Crystal record: Ni2AlSi3 (C2221)

This crystal was built from Ni2AlGe3 (C2221; itself a constructed crystal) by replacing Ge by Si.

r2SCAN: meta-GGA DFT (our DFT code), gave the structure
PBEsol: plane-wave DFT (our DFT code), relaxed for itself
SevenNet-l3i5: machine-learned potential, relaxed for itself

Computing times, on virtual CPUs of a shared Intel Xeon server
Method | k-points | One run
r2SCAN (our DFT code) | 6×6×5 | 92 s on 1 CPU
r2SCAN (GPAW) | 6×6×5 | not given
PBEsol (our DFT code) | 6×6×5 | 47 s on 1 CPU
MS1 (VASP) | 6×6×5 | not given
r2SCAN (our DFT code, second run) | 6×6×5 | 58 s on 1 CPU
HSEsol+SOC (our DFT code) | 6×6×5 | 7.1 min on 16 CPUs
HSE06 (our DFT code) | 6×6×5 | 2.2 min on 4 CPUs
SevenNet-l3i5 | n/a | under 1 s on 1 CPU
One run is the wall time to compute the 12-atom cell from scratch, at fixed geometry with those k-points, plus any analysis of its bands, orbitals and charges, which differs between methods.

The properties listed below are for a state with no moment on Ni. The density of states is a broadened average over interpolated bands, and can be 20% or more from the value at the Fermi level itself.

The crystal is orthorhombic (C2221). Its primitive cell in fractional coordinates:
a, b, c = 5.864, 5.864, 5.47 Å; α, β, γ = 90°, 90°, 124.5°
Al 0.253 0.253 0
Al 0.747 0.747 0.5
Ni 0.8658 0.1342 0.25
Ni 0.1342 0.8658 0.75
Ni 0.6344 0.3656 0.25
Ni 0.3656 0.6344 0.75
Si 0.7551 0.7551 0
Si 0.2449 0.2449 0.5
Si 0.905 0.403 0.5946
Si 0.095 0.597 0.0946
Si 0.403 0.905 0.4054
Si 0.597 0.095 0.9054

Formation energy (eV/atom): r2SCAN gives −0.419, PBEsol gives −0.515, SevenNet-l3i5 gives −0.433
Volume per atom (Å³): r2SCAN gives 12.92, PBEsol gives 12.87, SevenNet-l3i5 gives 13.26
Bulk modulus (GPa): SevenNet-l3i5 gives 143
Density of states within 0.4 eV of E_F (states/eV per atom): r2SCAN gives 0.18, PBEsol gives 0.21

It has no band gap in r2SCAN, and the states at the Fermi level are mainly Si p and Ni d. It has none in HSEsol+SOC or HSE06 either.

At 0 K, SevenNet-l3i5 finds no imaginary vibration at the zone centre.